Relaxed structures: I41/amd BaCu2O2(100) on F-43m AlAs(110)

2 cells of BaCu2O2(100) on 5 of AlAs(110), with [010] along [001]; the film is strained by −0.1% and −0.4% in the plane and +0.6% along its normal. The learned potential PET-MAD placed the film on the substrate, for up to three pairs of terminations. DFT then relaxed up to 6 Å on each side of the interface, with the rest of the substrate held and the rest of the film rigid, and the same atoms of each slab alone.

The interface (45 Al, 45 As, 28 Ba, 56 Cu and 56 O atoms), relaxed in r2SCAN+rVV10:
230
Lattice="0 5.6672 0 -20.0365 0 0 0 0 50.4" pbc="T T F"
As -18.037 4.08 6.709
As -14.03 4.08 6.709
As -10.022 4.08 6.709
As -6.015 4.08 6.709
As -2.008 4.08 6.709
Al -16.033 5.238 7.388
Al -12.025 5.238 7.388
Al -8.018 5.238 7.388
Al -4.011 5.238 7.388
Al -0.003 5.238 7.388
Al -18.032 2.849 8.831
Al -14.025 2.849 8.831
Al -10.018 2.849 8.831
Al -6.01 2.849 8.831
Al -2.003 2.849 8.831
As -16.03 1.425 8.944
As -12.023 1.425 8.944
As -8.015 1.425 8.944
As -4.008 1.425 8.944
As -0.001 1.425 8.944
As -18.032 4.222 10.907
As -14.025 4.222 10.907
As -10.017 4.222 10.907
As -6.01 4.222 10.907
As -2.003 4.222 10.907
Al -16.028 5.653 10.947
Al -12.02 5.653 10.947
Al -8.013 5.653 10.947
Al -4.006 5.653 10.947
Al 0.002 5.653 10.947
As -16.029 1.417 12.93
As -12.022 1.417 12.93
As -8.015 1.417 12.93
As -4.007 1.417 12.93
As 0 1.417 12.93
Al -18.033 2.834 12.93
Al -14.026 2.834 12.93
Al -10.018 2.834 12.93
Al -6.011 2.834 12.93
Al -2.004 2.834 12.93
Al -16.029 0 14.933
Al -12.022 0 14.933
Al -8.015 0 14.933
Al -4.007 0 14.933
Al 0 0 14.933
As -18.033 4.25 14.933
As -14.026 4.25 14.933
As -10.018 4.25 14.933
As -6.011 4.25 14.933
As -2.004 4.25 14.933
As -16.029 1.417 16.937
As -12.022 1.417 16.937
As -8.015 1.417 16.937
As -4.007 1.417 16.937
As 0 1.417 16.937
Al -18.033 2.834 16.937
Al -14.026 2.834 16.937
Al -10.018 2.834 16.937
Al -6.011 2.834 16.937
Al -2.004 2.834 16.937
As -18.023 4.241 18.949
As -1.992 4.239 18.939
As -6.04 4.258 18.927
Al -15.992 5.647 18.904
Al -4.018 5.648 18.915
Al -20.024 5.65 18.924
Al -8.06 0.028 19.002
Al -12.006 0.051 19.038
As -13.989 4.243 18.951
As -10.038 4.245 18.952
As -15.961 1.486 20.862
As -4.015 1.48 20.894
Al -18.003 2.804 20.947
Al -6.111 2.808 20.91
As -20.001 1.382 20.972
Al -1.961 2.832 20.953
Al -13.897 2.877 21.007
Al -10.071 2.915 21.036
As -8.096 1.415 21.059
As -11.99 1.375 21.161
Al -15.988 5.269 22.317
Al -3.956 5.31 22.43
Al -19.979 5.334 22.697
As -6.098 4.295 22.839
As -1.977 4.115 23.037
As -14.021 4.199 23.05
As -17.939 4.069 23.072
As -10.07 4.115 23.122
Al -8.18 5.641 23.114
Al -11.978 5.614 23.318
Cu -5.998 2.986 24.644
O -8.017 0.481 24.811
Cu -16.928 3.079 24.933
O -12.164 0.427 25.031
Cu -8.908 1.894 25.61
Cu -8.987 4.691 25.614
Ba -12.454 2.989 25.72
Ba -15.273 0.132 25.915
Cu -18.872 1.593 25.884
Cu -18.909 4.387 25.921
O -15.344 2.842 25.958
Ba -2.593 2.777 25.964
O -2.961 0.045 26.095
O -17.772 0.161 26.067
O -0.006 2.964 26.088
Ba -5.361 5.64 26.131
O -5.235 2.578 26.244
O -9.852 3.257 26.372
Cu -11.228 0.235 26.702
Cu -1.758 0.036 27.436
Cu -16.405 2.914 27.45
Cu -6.466 2.804 27.548
O -10.623 0.16 28.463
O -12.888 2.962 28.552
O -15.158 0.125 28.711
O -0.414 0.084 28.693
Cu -14.026 1.551 28.661
Cu -14.025 4.369 28.657
Ba -17.815 0.098 28.786
Cu -4.061 1.452 28.818
O -17.634 2.937 28.808
Ba -10.325 2.942 28.808
O -2.902 2.877 28.829
Ba -0.242 2.92 28.768
Cu -4.066 4.293 28.82
O -5.261 0.038 28.851
Ba -7.91 0.079 28.858
O -7.703 2.937 28.867
Cu -11.704 0.095 29.975
Cu -1.474 0.064 30.169
Cu -16.513 2.962 30.229
Cu -6.53 2.955 30.26
O -12.591 0.005 31.615
O -2.572 0.005 31.615
O -17.825 0.099 31.614
Ba -15.217 0.114 31.613
O -7.807 0.099 31.614
Ba -5.199 0.114 31.613
Cu -18.969 1.514 31.614
Cu -8.951 1.514 31.614
Ba -12.713 2.922 31.613
O -10.105 2.924 31.614
Ba -2.694 2.922 31.613
O -0.086 2.924 31.614
O -15.34 3.024 31.614
O -5.321 3.024 31.614
Cu -18.975 4.345 31.614
Cu -8.956 4.345 31.614
Cu -11.459 0.1 33.044
Cu -1.441 0.1 33.044
Cu -16.468 2.934 33.048
Cu -6.449 2.934 33.048
Ba -17.722 0.088 34.476
O -15.114 0.09 34.477
Ba -7.704 0.088 34.476
O -5.096 0.09 34.477
O -10.331 0.191 34.477
O -0.312 0.191 34.477
Cu -13.965 1.512 34.477
Cu -3.947 1.512 34.477
O -17.6 2.839 34.478
O -7.582 2.839 34.478
O -12.816 2.932 34.477
Ba -10.208 2.948 34.475
O -2.798 2.932 34.477
Ba -0.19 2.948 34.475
Cu -13.96 4.348 34.477
Cu -3.942 4.348 34.477
Cu -11.459 0.1 35.911
Cu -1.44 0.1 35.911
Cu -16.468 2.933 35.907
Cu -6.45 2.933 35.907
O -12.591 0.005 37.341
O -2.572 0.005 37.341
O -17.825 0.099 37.34
Ba -15.217 0.114 37.339
O -7.807 0.099 37.34
Ba -5.199 0.114 37.339
Cu -18.969 1.514 37.34
Cu -8.951 1.514 37.34
Ba -12.713 2.922 37.339
O -10.105 2.924 37.34
Ba -2.694 2.922 37.339
O -0.086 2.924 37.34
O -15.34 3.024 37.34
O -5.321 3.024 37.34
Cu -18.975 4.345 37.34
Cu -8.956 4.345 37.34
Cu -11.459 0.1 38.77
Cu -1.441 0.1 38.77
Cu -16.468 2.934 38.774
Cu -6.449 2.934 38.774
Ba -17.786 0.085 40.213
Ba -7.768 0.085 40.213
O -17.563 2.893 40.201
O -12.852 2.925 40.246
Ba -10.237 2.931 40.22
O -7.545 2.893 40.201
O -2.834 2.925 40.246
Ba -0.219 2.931 40.22
O -15.186 0.094 40.275
O -10.429 0.134 40.269
O -5.167 0.094 40.275
O -0.411 0.134 40.269
Cu -14.024 1.514 40.271
Cu -4.006 1.514 40.271
Cu -14.028 4.335 40.272
Cu -4.01 4.335 40.272
Cu -16.105 2.92 41.374
Cu -6.087 2.92 41.374
Cu -11.714 0.098 41.595
Cu -1.696 0.098 41.595
O -17.972 0.088 42.922
O -7.954 0.088 42.922
O -10.191 2.922 42.939
O -0.173 2.922 42.939
O -12.884 0.059 42.959
O -2.865 0.059 42.959
Ba -15.355 0.094 43.135
Ba -5.337 0.094 43.135
Cu -19.091 1.502 43.088
Cu -9.073 1.502 43.088
O -15.354 2.927 43.118
Ba -12.691 2.937 43.113
O -5.335 2.927 43.118
Ba -2.673 2.937 43.113
Cu -19.094 4.345 43.09
Cu -9.076 4.345 43.09
Cu -17.199 2.93 43.491
Cu -7.181 2.93 43.491

The strained slab of I41/amd BaCu2O2(100) alone (28 Ba, 56 Cu and 56 O atoms), relaxed in r2SCAN+rVV10:
140
Lattice="0 5.6672 0 -20.0365 0 0 0 0 32" pbc="T T F"
Cu -17.251 2.933 7.045
Cu -7.232 2.933 7.045
Ba -15.426 0.1 7.37
Ba -5.408 0.1 7.37
Cu -19.148 1.522 7.365
Cu -9.129 1.522 7.365
O -15.413 2.933 7.37
Ba -12.764 2.941 7.387
O -5.395 2.933 7.37
Ba -2.746 2.941 7.387
Cu -19.149 4.342 7.366
Cu -9.131 4.342 7.366
O -18.052 0.097 7.518
O -12.956 0.085 7.487
O -8.033 0.097 7.518
O -2.938 0.085 7.487
O -10.243 2.931 7.476
O -0.225 2.931 7.476
Cu -11.753 0.101 8.829
Cu -1.734 0.101 8.829
Cu -16.146 2.931 9.14
Cu -6.128 2.931 9.14
O -15.229 0.104 10.196
O -10.482 0.115 10.165
O -5.211 0.104 10.196
O -0.464 0.115 10.165
Cu -14.07 1.523 10.191
Cu -4.051 1.523 10.191
O -12.902 2.935 10.214
O -2.883 2.935 10.214
Cu -14.074 4.346 10.191
Cu -4.056 4.346 10.191
Ba -17.841 0.102 10.279
Ba -7.823 0.102 10.279
O -17.628 2.922 10.293
Ba -10.275 2.932 10.262
O -7.61 2.922 10.293
Ba -0.257 2.932 10.262
Cu -11.548 0.082 11.643
Cu -1.53 0.082 11.643
Cu -16.552 2.965 11.744
Cu -6.534 2.965 11.744
O -12.623 0.017 13.117
O -2.604 0.017 13.117
O -17.857 0.11 13.116
Ba -15.25 0.125 13.114
O -7.839 0.11 13.116
Ba -5.231 0.125 13.114
Cu -19.002 1.526 13.116
Cu -8.983 1.526 13.116
Ba -12.745 2.933 13.115
O -10.137 2.935 13.116
Ba -2.726 2.933 13.115
O -0.119 2.935 13.116
O -15.372 3.036 13.116
O -5.354 3.036 13.116
Cu -19.007 4.357 13.116
Cu -8.988 4.357 13.116
Cu -11.491 0.111 14.546
Cu -1.473 0.111 14.546
Cu -16.5 2.945 14.55
Cu -6.482 2.945 14.55
Ba -17.754 0.1 15.978
O -15.146 0.101 15.979
Ba -7.736 0.1 15.978
O -5.128 0.101 15.979
O -10.363 0.202 15.979
O -0.344 0.202 15.979
Cu -13.997 1.523 15.979
Cu -3.979 1.523 15.979
O -17.632 2.85 15.98
O -12.848 2.943 15.979
O -7.614 2.85 15.98
O -2.83 2.943 15.979
Ba -10.241 2.959 15.977
Ba -0.222 2.959 15.977
Cu -13.992 4.359 15.979
Cu -3.974 4.359 15.979
Cu -11.491 0.112 17.413
Cu -1.472 0.112 17.413
Cu -16.5 2.945 17.409
Cu -6.482 2.945 17.409
O -12.623 0.017 18.843
O -2.604 0.017 18.843
O -17.857 0.11 18.842
Ba -15.25 0.125 18.84
O -7.839 0.11 18.842
Ba -5.231 0.125 18.84
Cu -19.002 1.526 18.842
Cu -8.983 1.526 18.842
Ba -12.745 2.933 18.841
O -10.137 2.935 18.842
Ba -2.726 2.933 18.841
O -0.119 2.935 18.842
O -15.372 3.036 18.842
O -5.354 3.036 18.842
Cu -19.007 4.357 18.842
Cu -8.988 4.357 18.842
Cu -11.491 0.111 20.272
Cu -1.473 0.111 20.272
Cu -16.5 2.945 20.276
Cu -6.482 2.945 20.276
Ba -17.818 0.097 21.715
Ba -7.8 0.097 21.715
O -17.595 2.904 21.703
O -12.884 2.937 21.748
Ba -10.269 2.942 21.722
O -7.577 2.904 21.703
O -2.866 2.937 21.748
Ba -0.251 2.942 21.722
O -15.218 0.105 21.776
O -10.461 0.145 21.771
O -5.199 0.105 21.776
O -0.443 0.145 21.771
Cu -14.056 1.525 21.773
Cu -4.038 1.525 21.773
Cu -14.06 4.347 21.773
Cu -4.042 4.347 21.773
Cu -16.137 2.932 22.876
Cu -6.119 2.932 22.876
Cu -11.746 0.109 23.096
Cu -1.728 0.109 23.096
O -18.004 0.1 24.424
O -7.986 0.1 24.424
O -10.223 2.934 24.441
O -0.205 2.934 24.441
O -12.916 0.071 24.461
O -2.897 0.071 24.461
Ba -15.387 0.105 24.637
Ba -5.369 0.105 24.637
Cu -19.123 1.514 24.59
Cu -9.105 1.514 24.59
O -15.386 2.939 24.62
Ba -12.723 2.948 24.615
O -5.368 2.939 24.62
Ba -2.705 2.948 24.615
Cu -19.126 4.356 24.592
Cu -9.108 4.356 24.592
Cu -17.231 2.941 24.993
Cu -7.213 2.941 24.993
